Relaxed surfaces of ErMgHg2 (Fm-3m)

Miller indices refer to the conventional cell with roughly a = 7.1 Å. A slab's termination, or an adsorbate's site, needn't be the most stable one. Unless it was free, the lattice is the bulk crystal's, which may come from another functional.

A (110) slab (6 Er, 12 Hg and 6 Mg atoms), relaxed in r2SCAN:
24
Lattice="4.9973 0 0 0 7.0672 0 0 0 27.7732" pbc="T T F"
Hg 2.499 1.766 7.52
Hg 2.499 5.302 7.52
Mg 0 3.534 7.638
Er 0 0 7.695
Hg 0 1.758 10.116
Er 2.499 3.534 10.104
Hg 0 5.309 10.116
Mg 2.499 0 10.171
Er 0 0 12.649
Hg 2.499 1.781 12.634
Mg 0 3.534 12.611
Hg 2.499 5.286 12.634
Hg 0 1.752 15.139
Er 2.499 3.534 15.124
Hg 0 5.315 15.139
Mg 2.499 0 15.162
Mg 0 3.534 17.603
Er 0 0 17.669
Hg 2.499 1.775 17.657
Hg 2.499 5.292 17.657
Mg 2.499 0 20.135
Er 2.499 3.534 20.078
Hg 0 1.768 20.253
Hg 0 5.299 20.253

A (111) slab (4 Er, 8 Hg and 4 Mg atoms), relaxed in r2SCAN with the first 6 atoms held:
16
Lattice="4.9973 0 0 -2.4986 4.3278 0 0 0 30.5809" pbc="T T F"
Er 0 2.885 12.74
Hg 2.499 1.443 13.76
Mg 0 0 14.78
Hg 0 2.885 15.801
Er 2.499 1.443 16.821
Hg 0 0 17.841
Hg 2.499 1.443 7.723
Er 0 0 8.661
Hg 0 2.885 9.549
Mg 2.499 1.443 10.732
Hg 0 0 11.691
Mg 0 2.885 18.914
Hg 2.499 1.443 19.851
Er 0 0 20.956
Hg 0 2.885 22.173
Mg 2.499 1.443 22.764

A (331) slab (14 Er, 28 Hg and 14 Mg atoms), relaxed in r2SCAN:
56
Lattice="4.9973 0 0 0 21.7826 0 0 0 26.6293" pbc="T T F"
Mg 0 3.344 7.819
Hg 2.499 1.748 8.016
Hg 0 12.405 8.286
Er 0 0.061 8.511
Er 2.499 10.756 8.57
Hg 0 9.025 8.715
Hg 2.499 20.119 8.771
Mg 0 18.428 9.249
Hg 0 5.829 9.264
Mg 2.499 7.428 9.265
Hg 2.499 16.693 9.502
Er 2.499 4.075 10.023
Er 0 14.959 10.017
Hg 2.499 13.231 10.317
Hg 0 2.33 10.556
Mg 2.499 0.593 10.912
Mg 0 11.419 11.031
Hg 2.499 9.728 11.346
Hg 0 20.657 11.285
Er 0 7.994 11.631
Er 2.499 18.918 11.651
Hg 2.499 6.287 12.102
Hg 0 17.178 12.091
Mg 0 4.616 12.514
Mg 2.499 15.478 12.463
Hg 0 13.805 12.84
Hg 2.499 2.895 12.908
Er 0 1.146 13.315
Er 2.499 12.038 13.315
Hg 2.499 21.181 13.722
Hg 0 10.27 13.789
Mg 0 19.46 14.116
Mg 2.499 8.597 14.166
Hg 0 6.898 14.538
Hg 2.499 17.788 14.527
Er 2.499 5.158 14.978
Er 0 16.081 14.998
Hg 0 3.418 15.345
Hg 2.499 14.347 15.283
Mg 0 12.656 15.599
Mg 2.499 1.7 15.717
Hg 0 21.746 16.074
Hg 2.499 10.845 16.312
Er 0 9.116 16.612
Er 2.499 20.001 16.606
Hg 2.499 7.383 17.127
Mg 0 5.648 17.381
Mg 2.499 16.648 17.365
Hg 0 18.247 17.365
Hg 2.499 3.957 17.859
Hg 0 15.05 17.914
Er 0 2.232 18.118
Er 2.499 13.319 18.06
Hg 0 11.671 18.343
Hg 2.499 0.545 18.614
Mg 0 20.731 18.811

A (211) slab (8 Er, 16 Hg and 8 Mg atoms), relaxed in r2SCAN:
32
Lattice="4.9973 0 0 0 12.2408 0 0 0 25.3781" pbc="T T F"
Hg 0 2.94 7.672
Mg 0 6.138 7.823
Hg 0 9.092 7.798
Er 0 12.169 7.836
Hg 2.499 4.968 8.65
Hg 2.499 11.017 8.828
Mg 2.499 1.971 8.977
Er 2.499 8.013 9.135
Er 0 4.127 10.474
Hg 0 1.081 10.566
Mg 0 10.166 10.574
Hg 0 7.154 10.702
Er 2.499 12.201 11.803
Hg 2.499 3.06 11.885
Mg 2.499 6.075 12.007
Hg 2.499 9.123 12.005
Mg 0 2.086 13.371
Hg 0 11.279 13.373
Hg 0 5.101 13.493
Er 0 8.2 13.576
Hg 2.499 1.006 14.676
Hg 2.499 7.08 14.812
Mg 2.499 10.235 14.804
Er 2.499 4.033 14.904
Er 0 0.147 16.243
Mg 0 6.19 16.401
Hg 0 9.384 16.55
Hg 0 3.192 16.728
Er 2.499 8.233 17.542
Mg 2.499 2.023 17.555
Hg 2.499 11.309 17.58
Hg 2.499 5.22 17.706
